Relaxed structures from a DFT study of an O vacancy holding one H in amorphous In-Zn oxide (In:Zn = 1:1)

They can include metastable forms and reference structures, such as a clean host or a free molecule. Learned potentials proposed many of the starting structures, and made any amorphous part.

A periodic cell (HIn36O89Zn36, charge +1), relaxed in r2SCAN:
162
Lattice="12.6765 0 0 0 12.6765 0 0 0 12.6765" pbc="T T T"
O 12.672 1.519 0.015
In 7.795 3.238 0.09
Zn 12.554 10.908 0.122
O 11.458 9.181 0.219
O 11.641 4.944 0.265
Zn 1.838 1.661 0.565
In 1.007 5.245 0.824
Zn 7.04 10.339 0.806
O 5.642 6.757 0.946
O 0.743 7.405 0.873
In 4.36 5.075 1.04
O 3.656 9.589 1.399
Zn 7.568 6.451 1.462
O 2.173 0.072 1.639
O 9.68 0.262 1.581
Zn 11.708 0.904 1.611
O 8.379 4.677 1.597
Zn 2.226 8.278 1.631
O 4.794 1.221 1.807
O 1.812 3.197 1.85
Zn 11.813 8.053 1.792
O 8.852 9.686 1.757
In 3.992 11.848 1.79
O 7.514 2.186 1.919
O 11.007 2.791 1.854
Zn 10.332 4.666 1.857
O 12.236 11.668 1.86
O 6.115 11.333 2.121
Zn 6.644 0.569 2.319
H 10.723 6.76 2.257
Zn 4.838 7.853 2.287
O 3.269 6.562 2.362
In 10.314 11.121 2.478
Zn 9.393 1.929 2.612
Zn 3.508 2.554 2.67
O 4.903 4.023 2.765
O 0.461 5.466 2.79
Zn 1.034 12.385 3.053
Zn 7.112 3.653 3.172
In 0.14 3.379 3.28
O 7.641 7.096 3.265
O 11.202 9.254 3.285
In 9.174 8.468 3.472
O 1.684 8.613 3.509
O 12.543 1.316 3.616
Zn 11.491 6.249 3.83
O 10.931 4.396 3.915
O 5.016 8.841 3.871
Zn 3.187 9.719 3.964
In 1.922 6.399 4.054
In 6.266 10.597 4.117
O 3.94 11.569 4.061
O 6.71 0.104 4.301
O 8.629 2.604 4.287
Zn 0.166 9.568 4.343
Zn 4.756 5.041 4.376
O 10.259 12.027 4.378
O 3.329 1.944 4.485
O 8.2 9.877 4.698
O 0.824 11.415 4.695
O 6.589 4.629 4.805
O 9.92 7.081 4.934
In 4.867 0.77 4.976
O 1.245 4.17 4.985
In 7.984 6.179 5.133
O 0.131 6.797 5.159
In 11.909 0.339 5.368
O 3.737 6.287 5.364
In 8.069 1.121 5.634
In 10.101 3.553 5.594
In 4.769 8.203 5.927
O 2.972 9.429 5.991
In 9.555 10.931 5.984
In 2.142 2.722 6.087
O 5.894 10.089 6.121
In 2.458 11.566 6.097
Zn 11.17 7.822 6.232
O 12.564 9.172 6.24
O 1.155 0.886 6.302
O 10.2 1.576 6.279
O 6.778 7.412 6.327
O 6.285 2.026 6.427
Zn 0.31 5.274 6.383
O 8.686 4.76 6.595
Zn 6.809 3.947 6.742
Zn 7.672 9.1 6.748
Zn 1.578 8.276 6.789
O 3.87 3.512 6.908
O 4.338 12.605 6.85
O 8.089 12.169 6.971
O 11.47 4.283 7.06
O 9.617 9.164 7.109
O 11.089 11.935 7.098
O 1.698 6.221 7.43
Zn 12.252 10.486 7.545
In 3.699 5.477 7.64
In 6.048 11.399 7.672
O 1.335 11.378 7.863
In 4.781 1.932 7.964
Zn 9.973 5.497 7.989
O 11.448 6.973 8.016
O 4.479 7.51 7.95
O 5.909 5.019 8.102
In 9.857 0.659 8.247
O 1.312 2.989 8.192
In 1.062 0.761 8.411
In 6.549 7.104 8.458
O 6.747 9.484 8.618
O 8.452 2.141 8.728
O 8.64 6.813 8.796
O 1.703 8.603 8.765
In 12.089 3.435 8.912
Zn 0.561 6.985 8.869
O 3.086 1.322 9.034
In 10.223 8.319 9.072
O 11.739 1.325 9.183
Zn 3.611 8.617 9.261
O 11.799 9.922 9.38
O 6.058 12.222 9.553
O 10.522 4.591 9.731
O 5.557 2.407 9.826
O 3.558 4.902 9.77
In 1.254 10.376 9.813
Zn 7.173 1.174 9.878
O 9.037 12.358 9.941
O 3.464 10.534 9.963
Zn 9.229 3.176 10.11
In 2.358 3.223 10.23
Zn 10.451 11.021 10.227
In 5.745 4.451 10.262
O 9.124 9.515 10.361
In 7.257 10.593 10.404
O 1.247 12.475 10.362
O 6.355 6.504 10.465
In 3.411 12.618 10.528
O 0.378 3.673 10.785
O 0.709 6.668 10.761
In 8.555 6.294 10.872
Zn 12.292 0.655 11.031
O 7.877 4.333 10.959
Zn 2.696 6.335 10.972
O 10.468 7.215 10.995
Zn 11.672 5.639 11.08
O 3.807 7.906 11.133
O 3.112 1.887 11.737
Zn 0.236 8.231 11.829
O 11.155 11.941 11.769
O 7.156 1.298 11.913
O 9.723 2.37 11.879
Zn 5.803 7.665 11.874
O 5.992 9.598 11.944
O 1.33 9.913 11.89
In 3.804 9.886 11.978
In 9.199 0.277 12.145
O 8.265 11.079 12.234
O 4.341 12.046 12.3
In 5.117 1.661 12.409
Zn 11.525 3.056 12.428
O 5.579 3.788 12.438
O 2.732 5.049 12.427
In 9.476 9.007 12.389
O 8.102 7.453 12.568

A periodic cell (HIn36O89Zn36, charge +1), relaxed in HSE06:
162
Lattice="12.6765 0 0 0 12.6765 0 0 0 12.6765" pbc="T T T"
O 12.662 1.524 0.017
In 7.788 3.237 0.091
Zn 12.528 10.895 0.109
O 11.432 9.165 0.205
O 11.673 4.938 0.268
Zn 1.828 1.676 0.57
Zn 7.043 10.368 0.792
In 1.015 5.252 0.861
O 0.735 7.403 0.878
In 4.375 5.098 1.039
O 5.646 6.772 0.951
O 3.66 9.592 1.365
Zn 7.574 6.458 1.464
O 9.694 0.254 1.578
Zn 11.705 0.897 1.613
O 8.381 4.675 1.589
Zn 2.212 8.298 1.626
O 2.194 0.095 1.654
O 4.792 1.23 1.771
Zn 11.792 8.033 1.773
O 8.867 9.695 1.755
In 3.998 11.857 1.771
O 7.52 2.191 1.917
O 11.007 2.804 1.874
O 1.797 3.199 1.866
Zn 10.34 4.688 1.873
O 12.244 11.656 1.856
O 6.117 11.338 2.121
Zn 6.619 0.589 2.33
H 10.708 6.726 2.267
Zn 4.809 7.892 2.264
O 3.268 6.587 2.359
In 10.33 11.113 2.468
Zn 9.391 1.926 2.609
Zn 3.511 2.56 2.679
O 4.886 4.044 2.75
O 0.477 5.471 2.822
Zn 1.033 12.396 3.05
Zn 7.145 3.667 3.172
In 0.137 3.376 3.294
O 7.69 7.092 3.269
O 11.205 9.233 3.267
In 9.182 8.484 3.479
O 1.696 8.635 3.506
O 12.531 1.313 3.624
O 10.939 4.389 3.942
Zn 11.511 6.238 3.898
O 5.024 8.846 3.875
In 1.937 6.442 4.039
Zn 3.199 9.734 3.982
O 3.968 11.571 4.025
In 6.265 10.602 4.112
O 6.694 0.116 4.309
O 8.628 2.597 4.299
Zn 0.163 9.581 4.332
Zn 4.768 5.06 4.362
O 10.312 11.974 4.375
O 3.362 1.955 4.5
O 8.198 9.887 4.693
O 0.857 11.414 4.693
O 6.601 4.651 4.795
O 9.93 7.098 4.943
In 4.843 0.726 4.984
O 1.218 4.113 5.003
In 8 6.19 5.138
O 0.191 6.806 5.189
O 3.733 6.301 5.348
In 11.915 0.325 5.367
In 8.037 1.143 5.649
In 10.105 3.542 5.608
In 4.775 8.204 5.925
O 2.977 9.432 5.999
In 9.543 10.948 5.981
In 2.148 2.697 6.088
O 5.892 10.093 6.112
In 2.434 11.545 6.135
O 12.552 9.19 6.228
O 1.161 0.865 6.306
O 10.186 1.566 6.267
O 6.783 7.411 6.326
Zn 11.154 7.853 6.253
O 6.27 2.03 6.448
Zn 0.338 5.253 6.384
O 8.694 4.763 6.58
Zn 6.803 3.96 6.732
Zn 7.674 9.099 6.747
Zn 1.558 8.266 6.767
O 3.845 3.504 6.944
O 8.077 12.173 6.944
O 4.324 12.582 6.85
O 11.474 4.279 7.068
O 9.617 9.191 7.115
O 11.079 11.945 7.09
O 1.71 6.195 7.458
Zn 12.223 10.483 7.553
In 3.7 5.471 7.657
In 6.059 11.39 7.661
O 4.482 7.505 7.938
O 1.309 11.377 7.879
In 4.767 1.925 7.969
Zn 9.984 5.491 7.997
O 11.437 6.987 8.02
O 5.899 5.025 8.1
In 9.867 0.669 8.243
O 1.312 2.951 8.18
In 1.054 0.755 8.411
In 6.545 7.097 8.451
O 6.752 9.476 8.608
O 8.473 2.138 8.738
O 1.694 8.612 8.743
O 8.632 6.811 8.796
In 12.104 3.428 8.907
Zn 0.558 6.992 8.864
O 3.087 1.295 9.045
In 10.21 8.311 9.081
O 11.741 1.33 9.17
Zn 3.593 8.611 9.25
O 11.789 9.909 9.383
O 6.113 12.197 9.526
O 10.542 4.57 9.729
O 5.563 2.413 9.807
O 3.564 4.881 9.784
In 1.241 10.366 9.811
Zn 7.178 1.17 9.872
O 9.066 12.367 9.931
O 3.439 10.544 9.972
Zn 9.234 3.178 10.127
In 2.365 3.202 10.195
Zn 10.448 11.013 10.235
In 5.751 4.446 10.256
O 9.121 9.505 10.368
In 7.265 10.582 10.389
O 1.219 12.469 10.356
O 6.355 6.497 10.452
In 3.342 12.617 10.568
O 0.411 3.659 10.752
O 0.707 6.667 10.752
In 8.544 6.296 10.866
Zn 12.277 0.669 11.028
O 7.879 4.34 10.97
Zn 2.689 6.321 10.984
O 10.451 7.192 10.981
Zn 11.677 5.63 11.082
O 3.807 7.908 11.118
O 3.113 1.891 11.73
Zn 0.232 8.222 11.83
O 11.147 11.949 11.769
O 7.142 1.31 11.912
O 9.708 2.361 11.899
Zn 5.806 7.659 11.865
O 6.005 9.598 11.925
O 1.303 9.907 11.872
In 3.832 9.882 11.956
In 9.199 0.275 12.142
O 8.266 11.087 12.212
O 4.322 12.034 12.29
In 5.113 1.685 12.393
O 5.576 3.798 12.427
In 9.459 9.004 12.39
Zn 11.501 3.052 12.474
O 2.735 5.084 12.473
O 8.106 7.45 12.559

A periodic cell (In36O90Zn36), relaxed in r2SCAN:
162
Lattice="12.6765 0 0 0 12.6765 0 0 0 12.6765" pbc="T T T"
O 12.646 1.521 0.024
In 7.765 3.209 0.1
Zn 12.553 10.898 0.108
O 11.708 4.952 0.201
O 11.576 9.138 0.19
Zn 1.806 1.747 0.516
Zn 7.082 10.259 0.822
In 1.026 5.233 0.852
O 0.931 7.405 0.9
O 5.668 6.634 0.976
In 4.36 4.981 1.104
Zn 7.625 6.363 1.45
O 3.492 9.778 1.429
O 9.741 0.278 1.603
Zn 11.702 0.937 1.641
O 8.343 4.597 1.618
Zn 2.466 8.155 1.746
O 8.908 9.653 1.675
O 4.883 1.16 1.826
O 10.992 2.913 1.848
Zn 10.339 4.857 1.78
Zn 11.958 8.013 1.802
O 12.301 11.687 1.842
In 3.982 11.855 1.814
O 2.303 0.395 1.851
O 7.538 2.117 1.925
O 1.782 3.253 1.852
O 6.129 11.256 2.146
O 10.449 6.804 2.231
Zn 6.714 0.473 2.308
O 3.423 6.497 2.53
In 10.363 11.091 2.464
Zn 9.42 2.01 2.602
Zn 3.422 2.364 2.65
Zn 5.283 7.44 2.673
O 4.87 3.888 2.814
O 0.44 5.514 2.808
Zn 1.042 12.423 3.057
Zn 7.062 3.58 3.186
In 0.102 3.417 3.293
O 7.413 7.115 3.259
In 9.242 8.296 3.321
O 11.252 9.263 3.263
O 12.496 1.337 3.599
O 1.714 8.53 3.569
Zn 11.44 6.223 3.921
O 5.024 8.814 3.916
Zn 3.22 9.678 3.919
O 10.994 4.348 4.058
In 1.914 6.35 4.119
In 6.363 10.511 4.111
O 3.886 11.555 4.101
O 6.738 0.033 4.307
O 8.612 2.6 4.3
Zn 0.189 9.547 4.331
Zn 4.677 4.88 4.447
O 10.241 12.025 4.354
O 3.364 1.919 4.523
O 8.283 9.764 4.612
O 0.81 11.407 4.671
O 6.562 4.601 4.822
In 4.892 0.706 4.961
O 1.29 4.19 4.986
O 9.824 7.069 5.011
In 7.916 6.177 5.146
O 0.11 6.779 5.23
In 11.889 0.327 5.349
O 3.758 6.234 5.437
In 8.086 1.081 5.613
In 10.063 3.539 5.655
In 9.561 10.871 5.927
In 4.749 8.204 5.978
O 2.967 9.411 5.999
In 2.148 2.707 6.08
O 5.962 10.063 6.128
In 2.461 11.546 6.054
O 12.534 9.166 6.233
O 1.136 0.88 6.269
O 10.192 1.552 6.287
Zn 11.137 7.809 6.257
O 6.306 1.997 6.413
Zn 0.298 5.234 6.412
O 6.743 7.399 6.371
O 8.654 4.76 6.633
Zn 6.803 3.924 6.766
Zn 1.548 8.261 6.776
Zn 7.689 9.057 6.771
O 3.882 3.501 6.899
O 4.365 12.574 6.854
O 8.108 12.124 6.95
O 11.449 4.282 7.114
O 11.076 11.907 7.06
O 9.601 9.17 7.154
O 1.683 6.198 7.46
Zn 12.235 10.474 7.543
In 3.695 5.468 7.643
In 6.085 11.38 7.681
O 1.332 11.372 7.832
In 4.789 1.894 7.929
Zn 9.957 5.503 8.015
O 4.456 7.512 7.997
O 1.295 2.972 8.148
O 5.898 5.011 8.12
O 11.414 6.99 8.062
In 9.846 0.611 8.236
In 1.041 0.748 8.379
In 6.515 7.099 8.502
O 8.455 2.117 8.722
O 6.756 9.472 8.662
O 8.611 6.823 8.819
O 1.682 8.609 8.757
In 12.079 3.415 8.932
Zn 0.545 6.991 8.874
O 3.076 1.309 8.998
In 10.185 8.338 9.112
O 11.728 1.302 9.171
Zn 3.58 8.609 9.304
O 11.776 9.934 9.383
O 6.04 12.213 9.556
O 5.541 2.387 9.789
O 10.509 4.583 9.759
O 3.549 4.883 9.773
In 1.244 10.392 9.789
Zn 7.167 1.16 9.874
O 9.039 12.338 9.932
O 3.464 10.527 9.971
Zn 9.221 3.151 10.11
In 2.374 3.179 10.168
In 5.717 4.416 10.275
Zn 10.429 11.004 10.279
O 1.241 12.49 10.338
O 6.305 6.479 10.503
O 9.122 9.502 10.488
In 7.229 10.574 10.463
In 3.421 12.609 10.495
O 0.419 3.624 10.758
O 0.725 6.665 10.764
In 8.504 6.25 10.871
Zn 12.284 0.659 11.028
O 7.847 4.294 10.951
Zn 2.708 6.296 10.993
O 10.416 7.177 11.017
Zn 11.683 5.658 11.061
O 3.766 7.906 11.179
O 3.111 1.882 11.717
O 11.152 11.948 11.788
O 7.144 1.32 11.888
O 9.717 2.363 11.881
Zn 5.754 7.625 11.947
Zn 0.424 8.232 11.875
O 1.367 9.97 11.86
O 5.951 9.556 11.993
In 3.765 9.896 12.018
In 9.193 0.286 12.165
O 8.112 11.223 12.246
O 4.306 12.075 12.303
In 5.11 1.602 12.427
O 5.558 3.731 12.449
In 9.606 8.787 12.432
Zn 11.491 3.065 12.465
O 2.766 5.057 12.472
O 8.065 7.406 12.571

A periodic cell (HIn36O89Zn36, charge +1), relaxed in r2SCAN:
162
Lattice="12.6765 0 0 0 12.6765 0 0 0 12.6765" pbc="T T T"
O 12.614 1.564 0.028
In 7.777 3.249 0.105
Zn 12.468 10.812 0.226
O 11.669 5.065 0.273
O 11.451 8.977 0.45
Zn 1.803 1.596 0.564
In 1.109 5.07 0.801
O 0.808 7.214 0.75
Zn 6.981 10.372 0.791
O 5.641 6.791 0.944
In 4.404 5.09 1.04
Zn 11.565 7.075 1.327
O 3.594 9.554 1.419
Zn 7.556 6.472 1.468
O 9.615 0.379 1.567
Zn 11.657 0.948 1.618
O 8.328 4.681 1.634
Zn 2.125 8.223 1.625
O 2.071 12.652 1.6
O 4.734 1.218 1.824
O 1.793 3.147 1.848
O 8.826 9.762 1.787
In 3.934 11.852 1.819
O 7.452 2.207 1.942
O 10.974 2.894 1.851
O 12.079 11.679 1.903
Zn 10.274 4.768 1.982
O 6.067 11.338 2.133
Zn 6.599 0.581 2.326
Zn 4.782 7.888 2.267
O 3.271 6.542 2.361
H 11.511 9.233 2.441
Zn 9.354 2.039 2.607
In 10.111 11.291 2.565
Zn 3.501 2.582 2.7
O 0.485 5.439 2.75
O 4.897 4.037 2.78
Zn 0.941 12.356 3.043
Zn 7.075 3.687 3.186
In 0.115 3.392 3.312
O 7.598 7.107 3.278
O 11.2 9.438 3.349
In 9.206 8.402 3.375
O 1.703 8.611 3.507
O 12.483 1.327 3.601
Zn 11.47 6.301 3.752
O 5.037 8.865 3.865
Zn 3.213 9.722 3.945
O 10.962 4.422 3.989
In 1.916 6.384 4.054
In 6.353 10.566 4.101
O 3.846 11.609 4.082
O 6.712 0.084 4.296
O 8.626 2.647 4.31
Zn 4.757 5.078 4.379
Zn 0.251 9.551 4.396
O 10.092 12.198 4.443
O 3.332 1.952 4.508
O 8.295 9.871 4.629
O 0.755 11.445 4.72
O 6.581 4.654 4.829
O 9.917 7.111 4.924
In 4.876 0.769 4.983
O 1.263 4.19 4.986
In 7.981 6.203 5.146
O 0.102 6.803 5.112
In 11.876 0.389 5.393
O 3.743 6.322 5.367
In 8.106 1.101 5.598
In 10.092 3.585 5.64
In 4.785 8.231 5.93
O 2.985 9.458 5.979
In 9.54 10.932 6.01
In 2.144 2.744 6.11
O 5.962 10.099 6.109
In 2.448 11.601 6.07
Zn 11.173 7.814 6.232
O 1.128 0.924 6.314
O 10.205 1.616 6.33
O 6.783 7.43 6.347
O 12.574 9.16 6.26
O 6.303 2.016 6.422
Zn 0.288 5.302 6.361
O 8.681 4.795 6.623
Zn 6.809 3.943 6.744
Zn 1.62 8.299 6.799
Zn 7.69 9.096 6.796
O 3.877 3.527 6.917
O 4.348 12.608 6.856
O 8.089 12.183 6.987
O 11.489 4.293 7.092
O 9.621 9.17 7.133
O 11.082 11.94 7.094
O 1.706 6.253 7.384
Zn 12.271 10.508 7.536
In 3.706 5.499 7.635
In 6.061 11.421 7.669
O 1.349 11.397 7.862
In 4.785 1.939 7.963
Zn 9.976 5.513 8.014
O 11.444 6.982 8.013
O 4.486 7.535 7.958
O 5.918 5.03 8.107
O 1.324 2.996 8.236
In 9.85 0.676 8.267
In 1.069 0.77 8.432
In 6.554 7.101 8.472
O 6.752 9.505 8.629
O 8.436 2.145 8.759
O 8.649 6.836 8.831
Zn 0.571 7.002 8.826
O 1.709 8.632 8.765
In 12.094 3.426 8.939
O 3.098 1.316 9.041
In 10.244 8.326 9.1
O 11.738 1.317 9.22
Zn 3.607 8.623 9.28
O 11.798 9.941 9.371
O 6.052 12.226 9.565
O 10.525 4.589 9.739
O 5.542 2.428 9.832
O 3.567 4.92 9.752
In 1.237 10.387 9.835
Zn 7.142 1.192 9.89
O 3.437 10.531 10.007
O 9.043 12.354 9.952
Zn 9.211 3.202 10.12
Zn 10.456 11.029 10.224
In 2.374 3.249 10.261
In 5.751 4.468 10.265
O 9.14 9.513 10.408
In 7.264 10.598 10.41
O 1.241 12.48 10.381
O 6.364 6.52 10.481
In 3.417 12.617 10.538
O 0.741 6.677 10.695
O 0.383 3.728 10.824
In 8.581 6.327 10.908
O 7.881 4.368 10.984
Zn 11.745 5.621 11.024
Zn 2.692 6.332 10.981
O 10.525 7.212 11.01
Zn 12.28 0.613 11.079
O 3.795 7.912 11.152
O 3.091 1.871 11.752
Zn 0.247 8.201 11.834
O 11.132 11.886 11.819
O 7.134 1.305 11.926
O 9.701 2.391 11.891
Zn 5.782 7.68 11.868
O 5.972 9.611 11.941
O 1.242 9.905 11.916
In 3.783 9.885 12.011
In 9.177 0.297 12.129
O 8.243 11.101 12.252
O 4.318 12.04 12.332
In 5.096 1.669 12.431
O 5.59 3.783 12.446
O 2.819 4.963 12.373
Zn 11.459 3.123 12.481
In 9.497 9.065 12.45
O 8.135 7.49 12.599

A periodic cell (HIn36O89Zn36, charge +1), relaxed in HSE06:
162
Lattice="12.6765 0 0 0 12.6765 0 0 0 12.6765" pbc="T T T"
O 12.593 1.601 0.026
In 7.757 3.244 0.11
O 11.735 5.033 0.243
Zn 12.437 10.804 0.206
O 11.411 8.975 0.445
Zn 1.786 1.633 0.564
In 1.127 5.09 0.836
O 0.782 7.222 0.768
Zn 6.968 10.415 0.781
In 4.425 5.114 1.042
O 5.646 6.811 0.95
Zn 11.529 7.028 1.303
O 3.589 9.567 1.385
Zn 7.562 6.48 1.474
O 2.083 0.011 1.602
O 9.627 0.365 1.565
Zn 11.654 0.951 1.619
O 8.296 4.669 1.642
Zn 2.107 8.243 1.62
O 4.726 1.224 1.795
O 8.825 9.776 1.803
In 3.924 11.861 1.803
O 7.449 2.199 1.944
O 10.942 2.911 1.893
O 1.791 3.155 1.863
O 12.092 11.681 1.889
Zn 10.231 4.783 2.063
O 6.051 11.337 2.148
Zn 6.566 0.593 2.346
Zn 4.757 7.92 2.255
O 3.273 6.566 2.363
H 11.493 9.196 2.396
In 10.142 11.279 2.547
Zn 9.334 2.013 2.62
Zn 3.509 2.591 2.707
O 4.895 4.059 2.766
O 0.509 5.434 2.779
Zn 0.943 12.372 3.035
Zn 7.081 3.697 3.181
In 0.116 3.399 3.327
O 7.634 7.103 3.288
O 11.206 9.409 3.308
In 9.21 8.413 3.388
O 1.713 8.628 3.505
O 12.478 1.336 3.605
Zn 11.487 6.3 3.795
O 5.046 8.878 3.869
O 10.97 4.417 4.03
In 1.927 6.417 4.04
Zn 3.223 9.732 3.962
In 6.37 10.562 4.104
O 3.815 11.628 4.068
O 6.692 0.086 4.314
O 8.613 2.634 4.328
Zn 4.77 5.1 4.369
Zn 0.239 9.559 4.373
O 10.159 12.134 4.43
O 3.381 1.979 4.523
O 8.293 9.87 4.645
O 0.765 11.442 4.707
O 6.589 4.676 4.826
O 9.917 7.133 4.94
In 4.848 0.721 4.994
O 1.254 4.146 5
O 0.147 6.81 5.13
In 7.993 6.213 5.157
In 11.886 0.371 5.382
O 3.741 6.339 5.354
In 8.062 1.126 5.631
In 10.091 3.567 5.656
In 4.792 8.235 5.932
O 2.992 9.462 5.984
In 9.54 10.947 6.008
In 2.156 2.72 6.103
O 5.955 10.106 6.104
In 2.422 11.584 6.082
O 12.568 9.175 6.241
O 1.152 0.89 6.297
O 10.191 1.599 6.316
Zn 11.165 7.836 6.252
O 6.287 2.024 6.448
Zn 0.313 5.285 6.355
O 6.788 7.432 6.351
O 8.688 4.796 6.613
Zn 6.799 3.96 6.736
Zn 1.607 8.294 6.777
Zn 7.701 9.093 6.799
O 4.343 12.593 6.866
O 3.857 3.522 6.957
O 8.083 12.183 6.963
O 11.493 4.291 7.088
O 9.63 9.201 7.148
O 11.082 11.95 7.089
O 1.72 6.236 7.403
Zn 12.252 10.501 7.54
In 3.711 5.499 7.648
In 6.072 11.41 7.662
O 4.493 7.534 7.949
O 1.334 11.392 7.869
In 4.771 1.929 7.966
Zn 9.991 5.506 8.022
O 11.442 6.993 8.018
O 5.914 5.042 8.107
O 1.323 2.941 8.182
In 9.863 0.677 8.264
In 1.063 0.755 8.416
In 6.556 7.099 8.471
O 6.765 9.494 8.623
O 1.705 8.645 8.741
O 8.461 2.131 8.774
O 8.649 6.835 8.833
Zn 0.577 7.011 8.824
In 12.114 3.415 8.909
O 3.097 1.296 9.059
In 10.242 8.315 9.115
O 11.743 1.321 9.199
Zn 3.591 8.622 9.271
O 11.791 9.928 9.371
O 6.113 12.197 9.541
O 10.548 4.554 9.727
O 5.551 2.436 9.808
O 3.582 4.903 9.761
In 1.224 10.376 9.833
Zn 7.144 1.187 9.886
O 9.068 12.351 9.944
O 3.411 10.546 10.023
Zn 9.217 3.202 10.137
In 2.396 3.22 10.192
Zn 10.46 11.017 10.24
In 5.763 4.465 10.257
O 9.148 9.497 10.428
In 7.287 10.588 10.394
O 1.207 12.478 10.37
O 6.375 6.511 10.472
In 3.334 12.619 10.587
O 0.453 3.74 10.727
O 0.756 6.691 10.69
In 8.59 6.322 10.903
O 7.887 4.373 10.999
Zn 11.787 5.586 11.004
Zn 2.694 6.322 10.991
O 10.533 7.17 10.991
Zn 12.266 0.647 11.076
O 3.807 7.917 11.136
O 3.092 1.882 11.743
Zn 0.221 8.191 11.842
O 11.124 11.914 11.815
O 7.113 1.308 11.927
O 9.667 2.38 11.915
Zn 5.793 7.673 11.859
O 5.994 9.611 11.925
O 1.198 9.898 11.893
In 3.826 9.882 11.99
In 9.172 0.293 12.127
O 8.247 11.103 12.241
O 4.302 12.033 12.327
In 5.087 1.687 12.42
O 5.588 3.789 12.437
O 2.833 5.01 12.423
In 9.467 9.069 12.471
Zn 11.387 3.129 12.564
O 8.148 7.476 12.591

A periodic cell (HIn36O89Zn36, charge +1), relaxed in r2SCAN:
162
Lattice="12.6765 0 0 0 12.6765 0 0 0 12.6765" pbc="T T T"
O 12.631 1.52 0.002
In 7.778 3.248 0.095
O 11.614 4.926 0.244
Zn 12.525 10.857 0.16
O 11.453 9.116 0.3
Zn 1.822 1.568 0.515
In 1.031 5.037 0.506
Zn 7.016 10.336 0.814
O 0.726 7.265 0.869
O 5.665 6.78 0.958
In 4.404 5.098 1.073
O 3.622 9.544 1.419
Zn 7.588 6.468 1.476
O 9.677 0.282 1.569
Zn 11.7 0.889 1.611
O 8.378 4.679 1.613
Zn 2.195 8.18 1.624
O 2.131 12.669 1.604
O 4.765 1.211 1.808
O 1.792 3.122 1.77
Zn 11.692 7.912 1.831
O 8.805 9.723 1.768
In 3.975 11.835 1.793
O 7.502 2.188 1.928
O 11.006 2.819 1.881
Zn 10.332 4.726 1.907
O 12.196 11.659 1.873
O 6.088 11.338 2.129
Zn 6.625 0.573 2.31
Zn 4.848 7.892 2.286
O 3.329 6.569 2.419
H 0.002 5.992 2.466
In 10.269 11.153 2.524
Zn 9.385 1.932 2.607
Zn 3.486 2.556 2.646
O 0.723 5.34 2.595
O 4.896 4.004 2.778
Zn 1.015 12.332 3.047
Zn 7.13 3.665 3.181
In 0.148 3.333 3.252
O 7.626 7.091 3.289
O 11.132 9.333 3.36
In 9.152 8.473 3.466
O 1.687 8.602 3.505
O 12.543 1.289 3.599
Zn 11.222 6.408 3.818
O 11.035 4.46 3.932
O 5.029 8.87 3.881
Zn 3.188 9.718 3.937
In 1.968 6.428 4.092
In 6.28 10.614 4.125
O 3.896 11.589 4.074
O 6.712 0.119 4.292
O 8.67 2.641 4.283
Zn 0.153 9.531 4.336
Zn 4.754 5.019 4.39
O 10.159 12.144 4.396
O 3.317 1.953 4.468
O 8.201 9.887 4.71
O 0.785 11.403 4.708
O 6.586 4.613 4.822
O 1.266 4.188 4.924
In 4.871 0.797 4.964
O 0.077 6.752 5.002
O 9.839 7.123 5.05
In 7.94 6.18 5.166
In 11.899 0.354 5.37
O 3.768 6.293 5.386
In 8.11 1.123 5.599
In 10.143 3.584 5.592
In 4.779 8.237 5.935
O 2.98 9.443 5.981
In 9.557 10.95 5.985
In 2.133 2.743 6.071
O 5.902 10.118 6.129
In 2.461 11.582 6.067
O 12.594 9.129 6.249
O 1.15 0.904 6.295
O 10.219 1.611 6.297
Zn 0.271 5.308 6.305
O 6.771 7.442 6.345
Zn 11.15 7.856 6.275
O 6.311 2.025 6.414
O 8.706 4.756 6.603
Zn 6.847 3.928 6.767
Zn 1.621 8.304 6.829
Zn 7.682 9.12 6.758
O 4.351 12.629 6.838
O 3.872 3.523 6.881
O 8.097 12.194 6.974
O 11.504 4.291 7.082
O 9.625 9.2 7.135
O 11.101 11.946 7.094
O 1.68 6.247 7.368
Zn 12.268 10.488 7.518
In 3.704 5.496 7.606
In 6.069 11.437 7.668
In 4.791 1.945 7.936
O 1.351 11.375 7.851
Zn 9.985 5.498 8
O 11.447 6.976 8.034
O 4.476 7.526 7.953
O 5.927 5.03 8.093
O 1.338 2.991 8.195
In 9.87 0.694 8.251
In 1.071 0.757 8.407
In 6.548 7.115 8.464
O 6.744 9.502 8.622
O 8.442 2.159 8.737
O 8.643 6.817 8.805
O 1.709 8.591 8.798
Zn 0.57 6.969 8.864
O 3.105 1.313 9.017
In 12.151 3.466 8.961
In 10.221 8.333 9.087
O 11.76 1.352 9.203
Zn 3.629 8.638 9.269
O 11.797 9.938 9.36
O 6.035 12.235 9.564
O 10.555 4.58 9.745
O 3.576 4.917 9.72
O 5.547 2.43 9.806
In 1.24 10.375 9.823
Zn 7.161 1.189 9.881
O 9.047 12.381 9.936
O 3.452 10.524 9.976
Zn 9.225 3.196 10.109
In 2.437 3.2 10.193
Zn 10.442 11.031 10.202
In 5.756 4.465 10.254
O 9.116 9.527 10.379
In 7.229 10.587 10.417
O 1.263 12.473 10.358
O 6.348 6.521 10.471
In 3.456 12.6 10.502
O 0.505 3.728 10.842
O 0.717 6.642 10.764
Zn 2.728 6.341 10.919
In 8.537 6.329 10.889
Zn 12.29 0.612 11.033
O 7.886 4.358 10.965
O 10.459 7.24 10.998
Zn 11.629 5.678 11.076
O 3.81 7.914 11.137
O 3.126 1.856 11.722
O 11.146 11.901 11.778
O 7.137 1.303 11.912
O 9.682 2.364 11.883
Zn 5.784 7.674 11.883
Zn 0.244 8.19 11.884
O 1.303 9.888 11.9
O 5.968 9.604 11.955
In 3.765 9.879 12.003
In 9.186 0.27 12.136
O 8.232 11.095 12.234
O 4.324 12.023 12.309
In 5.111 1.667 12.423
O 5.596 3.79 12.445
O 2.871 5.044 12.368
In 9.475 9.046 12.416
Zn 11.428 3.024 12.491
O 8.111 7.479 12.587
